Relaxed structures from a DFT study of CF3C(O)O adsorbed on Cu(111)

They can include metastable forms and reference structures, such as a clean host or a free molecule. Learned potentials proposed many of the starting structures, and made any amorphous part.

A slab (C2Cu64F3O2), relaxed in rev-vdW-DF2 with the first 32 atoms held:
71
Lattice="10.2041 0 0 -5.102 8.837 0 0 0 25" pbc="T T F"
Cu 1.276 0.736 6
Cu 3.826 0.736 6
Cu 6.378 0.736 6
Cu 8.929 0.736 6
Cu 0 2.946 6
Cu 2.551 2.946 6
Cu 5.102 2.946 6
Cu 7.653 2.946 6
Cu -1.276 5.155 6
Cu 1.275 5.155 6
Cu 3.826 5.155 6
Cu 6.378 5.155 6
Cu -2.551 7.364 6
Cu 0 7.364 6
Cu 2.551 7.364 6
Cu 5.102 7.364 6
Cu 0 0 8.083
Cu 2.551 0 8.083
Cu 5.102 0 8.083
Cu 7.653 0 8.083
Cu -1.276 2.209 8.083
Cu 1.275 2.209 8.083
Cu 3.826 2.209 8.083
Cu 6.378 2.209 8.083
Cu -2.551 4.418 8.083
Cu 0 4.418 8.083
Cu 2.551 4.418 8.083
Cu 5.102 4.418 8.083
Cu -3.827 6.628 8.083
Cu -1.276 6.628 8.083
Cu 1.276 6.628 8.083
Cu 3.826 6.628 8.083
Cu -0.029 1.492 10.14
Cu 7.623 1.493 10.138
Cu -1.309 3.701 10.139
Cu 1.244 3.7 10.134
Cu -2.579 5.906 10.137
Cu -0.034 5.91 10.139
Cu 2.519 5.906 10.14
Cu 5.072 5.907 10.147
Cu -3.855 8.118 10.147
Cu 1.243 8.116 10.138
Cu 3.796 8.118 10.145
Cu 2.537 1.48 10.168
Cu 5.057 1.498 10.191
Cu 3.813 3.689 10.169
Cu 6.328 3.688 10.176
Cu -1.306 8.139 10.175
Cu 6.382 0.733 12.164
Cu 1.215 0.751 12.191
Cu 8.899 0.755 12.204
Cu -0.039 2.968 12.201
Cu 2.481 2.985 12.165
Cu 7.644 2.965 12.19
Cu -1.309 5.174 12.201
Cu 1.236 5.176 12.201
Cu 3.783 5.199 12.191
Cu 6.352 5.196 12.192
Cu -2.601 7.364 12.191
Cu -0.021 7.361 12.19
Cu 2.52 7.379 12.204
Cu 5.062 7.386 12.209
Cu 3.78 0.732 12.296
Cu 5.081 2.986 12.302
O 3.854 0.875 14.292
O 4.985 2.844 14.303
C 4.415 1.86 14.843
C 4.382 1.831 16.398
F 5.011 0.723 16.849
F 3.101 1.795 16.829
F 4.979 2.904 16.939

A slab (C2Cu64F3O2), relaxed in rev-vdW-DF2 with the first 32 atoms held:
71
Lattice="10.2041 0 0 -5.102 8.837 0 0 0 25" pbc="T T F"
Cu 1.276 0.736 6
Cu 3.826 0.736 6
Cu 6.378 0.736 6
Cu 8.929 0.736 6
Cu 0 2.946 6
Cu 2.551 2.946 6
Cu 5.102 2.946 6
Cu 7.653 2.946 6
Cu -1.276 5.155 6
Cu 1.275 5.155 6
Cu 3.826 5.155 6
Cu 6.378 5.155 6
Cu -2.551 7.364 6
Cu 0 7.364 6
Cu 2.551 7.364 6
Cu 5.102 7.364 6
Cu 0 0 8.083
Cu 2.551 0 8.083
Cu 5.102 0 8.083
Cu 7.653 0 8.083
Cu -1.276 2.209 8.083
Cu 1.275 2.209 8.083
Cu 3.826 2.209 8.083
Cu 6.378 2.209 8.083
Cu -2.551 4.418 8.083
Cu 0 4.418 8.083
Cu 2.551 4.418 8.083
Cu 5.102 4.418 8.083
Cu -3.827 6.628 8.083
Cu -1.276 6.628 8.083
Cu 1.276 6.628 8.083
Cu 3.826 6.628 8.083
Cu -0.028 1.493 10.144
Cu 7.623 1.492 10.144
Cu -1.305 3.704 10.135
Cu -2.58 5.907 10.139
Cu -0.031 5.907 10.139
Cu 2.52 5.907 10.138
Cu 5.074 5.907 10.139
Cu -3.854 8.118 10.141
Cu -1.305 8.118 10.136
Cu 1.243 8.118 10.141
Cu 3.797 8.119 10.145
Cu 2.521 1.511 10.168
Cu 5.071 1.509 10.167
Cu 1.267 3.692 10.173
Cu 3.797 3.685 10.191
Cu 6.326 3.691 10.175
Cu 1.224 0.739 12.189
Cu 3.791 0.719 12.166
Cu 6.359 0.738 12.188
Cu 8.894 0.754 12.206
Cu -0.058 2.966 12.189
Cu 7.641 2.967 12.189
Cu -1.312 5.179 12.199
Cu 1.229 5.202 12.189
Cu 3.792 5.221 12.167
Cu 6.353 5.201 12.189
Cu -2.587 7.383 12.203
Cu -0.036 7.383 12.202
Cu 2.514 7.391 12.205
Cu 5.068 7.392 12.207
Cu 2.492 2.966 12.301
Cu 5.094 2.966 12.3
O 4.926 2.943 14.298
O 2.654 2.985 14.304
C 3.79 2.959 14.845
C 3.823 2.914 16.399
F 4.275 1.702 16.8
F 2.61 3.11 16.938
F 4.659 3.857 16.882

A slab (C2Cu64F3O2), relaxed in rev-vdW-DF2 with the first 32 atoms held:
71
Lattice="10.2041 0 0 -5.102 8.837 0 0 0 25" pbc="T T F"
Cu 1.276 0.736 6
Cu 3.826 0.736 6
Cu 6.378 0.736 6
Cu 8.929 0.736 6
Cu 0 2.946 6
Cu 2.551 2.946 6
Cu 5.102 2.946 6
Cu 7.653 2.946 6
Cu -1.276 5.155 6
Cu 1.275 5.155 6
Cu 3.826 5.155 6
Cu 6.378 5.155 6
Cu -2.551 7.364 6
Cu 0 7.364 6
Cu 2.551 7.364 6
Cu 5.102 7.364 6
Cu 0 0 8.083
Cu 2.551 0 8.083
Cu 5.102 0 8.083
Cu 7.653 0 8.083
Cu -1.276 2.209 8.083
Cu 1.275 2.209 8.083
Cu 3.826 2.209 8.083
Cu 6.378 2.209 8.083
Cu -2.551 4.418 8.083
Cu 0 4.418 8.083
Cu 2.551 4.418 8.083
Cu 5.102 4.418 8.083
Cu -3.827 6.628 8.083
Cu -1.276 6.628 8.083
Cu 1.276 6.628 8.083
Cu 3.826 6.628 8.083
Cu -0.032 1.489 10.144
Cu 2.52 1.489 10.145
Cu 5.075 1.489 10.139
Cu 1.244 3.701 10.14
Cu 3.797 3.701 10.138
Cu -0.031 5.908 10.136
Cu 2.522 5.91 10.139
Cu -3.858 8.114 10.144
Cu -1.305 8.115 10.141
Cu 1.247 8.118 10.139
Cu 3.793 8.115 10.135
Cu 7.619 1.512 10.175
Cu -1.322 3.69 10.167
Cu 6.36 3.706 10.191
Cu -2.599 5.899 10.168
Cu 5.089 5.894 10.173
Cu 6.325 0.734 12.189
Cu 8.904 0.736 12.189
Cu 1.242 0.757 12.206
Cu 3.785 0.752 12.207
Cu 5.027 2.942 12.167
Cu -0.011 2.961 12.188
Cu 2.509 2.963 12.205
Cu -1.279 5.194 12.167
Cu 1.24 5.177 12.202
Cu 3.762 5.171 12.189
Cu -2.58 7.407 12.189
Cu -0.035 7.385 12.203
Cu 2.511 7.383 12.199
Cu 5.055 7.404 12.188
Cu 7.631 2.942 12.3
Cu 6.33 5.196 12.3
O 7.566 3.098 14.3
O 6.392 5.044 14.301
C 6.984 4.074 14.845
C 7.054 4.117 16.398
F -2.038 4.807 16.76
F 7.134 2.885 16.927
F 5.985 4.737 16.926

A slab (C2Cu64F3O2), relaxed in rev-vdW-DF2 with the first 32 atoms held:
71
Lattice="10.2041 0 0 -5.102 8.837 0 0 0 25" pbc="T T F"
Cu 1.276 0.736 6
Cu 3.826 0.736 6
Cu 6.378 0.736 6
Cu 8.929 0.736 6
Cu 0 2.946 6
Cu 2.551 2.946 6
Cu 5.102 2.946 6
Cu 7.653 2.946 6
Cu -1.276 5.155 6
Cu 1.275 5.155 6
Cu 3.826 5.155 6
Cu 6.378 5.155 6
Cu -2.551 7.364 6
Cu 0 7.364 6
Cu 2.551 7.364 6
Cu 5.102 7.364 6
Cu 0 0 8.083
Cu 2.551 0 8.083
Cu 5.102 0 8.083
Cu 7.653 0 8.083
Cu -1.276 2.209 8.083
Cu 1.275 2.209 8.083
Cu 3.826 2.209 8.083
Cu 6.378 2.209 8.083
Cu -2.551 4.418 8.083
Cu 0 4.418 8.083
Cu 2.551 4.418 8.083
Cu 5.102 4.418 8.083
Cu -3.827 6.628 8.083
Cu -1.276 6.628 8.083
Cu 1.276 6.628 8.083
Cu 3.826 6.628 8.083
Cu -0.029 1.49 10.147
Cu 5.069 1.489 10.138
Cu 7.623 1.49 10.145
Cu -1.304 3.702 10.14
Cu 6.347 3.702 10.137
Cu -2.584 5.911 10.139
Cu -0.032 5.909 10.134
Cu -3.854 8.116 10.137
Cu -1.309 8.119 10.139
Cu 1.244 8.115 10.14
Cu 3.797 8.116 10.146
Cu 2.521 1.512 10.176
Cu 1.262 3.689 10.168
Cu 3.781 3.708 10.191
Cu 2.538 5.899 10.168
Cu 5.053 5.898 10.176
Cu 1.227 0.737 12.191
Cu 3.805 0.734 12.19
Cu 6.346 0.752 12.204
Cu 8.889 0.759 12.209
Cu 5.106 2.943 12.164
Cu -0.061 2.961 12.191
Cu 7.624 2.964 12.204
Cu -1.314 5.178 12.2
Cu 1.205 5.195 12.165
Cu 6.369 5.174 12.19
Cu -2.585 7.383 12.201
Cu -0.039 7.386 12.2
Cu 2.507 7.409 12.19
Cu 5.077 7.406 12.191
Cu 2.504 2.943 12.301
Cu 3.806 5.197 12.302
O 2.576 3.092 14.299
O 3.708 5.061 14.303
C 3.138 4.079 14.846
C 3.07 4.088 16.4
F 1.816 4.433 16.783
F 3.343 2.868 16.901
F 3.93 4.968 16.937

A slab (C2Cu64F3O2), relaxed in rev-vdW-DF2 with the first 32 atoms held:
71
Lattice="10.2041 0 0 -5.102 8.837 0 0 0 25" pbc="T T F"
Cu 1.276 0.736 6
Cu 3.826 0.736 6
Cu 6.378 0.736 6
Cu 8.929 0.736 6
Cu 0 2.946 6
Cu 2.551 2.946 6
Cu 5.102 2.946 6
Cu 7.653 2.946 6
Cu -1.276 5.155 6
Cu 1.275 5.155 6
Cu 3.826 5.155 6
Cu 6.378 5.155 6
Cu -2.551 7.364 6
Cu 0 7.364 6
Cu 2.551 7.364 6
Cu 5.102 7.364 6
Cu 0 0 8.083
Cu 2.551 0 8.083
Cu 5.102 0 8.083
Cu 7.653 0 8.083
Cu -1.276 2.209 8.083
Cu 1.275 2.209 8.083
Cu 3.826 2.209 8.083
Cu 6.378 2.209 8.083
Cu -2.551 4.418 8.083
Cu 0 4.418 8.083
Cu 2.551 4.418 8.083
Cu 5.102 4.418 8.083
Cu -3.827 6.628 8.083
Cu -1.276 6.628 8.083
Cu 1.276 6.628 8.083
Cu 3.826 6.628 8.083
Cu -0.032 1.488 10.14
Cu 2.521 1.489 10.147
Cu 5.074 1.489 10.136
Cu 7.619 1.492 10.139
Cu -1.308 3.698 10.138
Cu 1.245 3.699 10.145
Cu 3.798 3.7 10.146
Cu -0.03 5.912 10.138
Cu 2.522 5.911 10.14
Cu 1.242 8.12 10.139
Cu 3.795 8.119 10.134
Cu 6.347 3.721 10.176
Cu -2.596 5.917 10.191
Cu 5.089 5.899 10.168
Cu -3.84 8.108 10.168
Cu -1.325 8.107 10.176
Cu 1.231 0.782 12.19
Cu 3.801 0.778 12.191
Cu 6.343 0.756 12.201
Cu 8.889 0.758 12.2
Cu 5.053 2.947 12.191
Cu 7.631 2.944 12.19
Cu -0.031 2.962 12.204
Cu 2.511 2.969 12.209
Cu -1.272 5.152 12.164
Cu 1.246 5.174 12.204
Cu 3.765 5.17 12.19
Cu -0.01 7.384 12.19
Cu 2.512 7.387 12.2
Cu 5.032 7.405 12.165
Cu 6.33 5.152 12.302
Cu -2.573 7.406 12.3
O 6.403 5.301 14.303
O -2.666 7.269 14.298
C -3.231 6.284 14.846
C -3.174 6.281 16.4
F -1.919 5.952 16.793
F 6.176 5.395 16.935
F -3.463 7.501 16.893
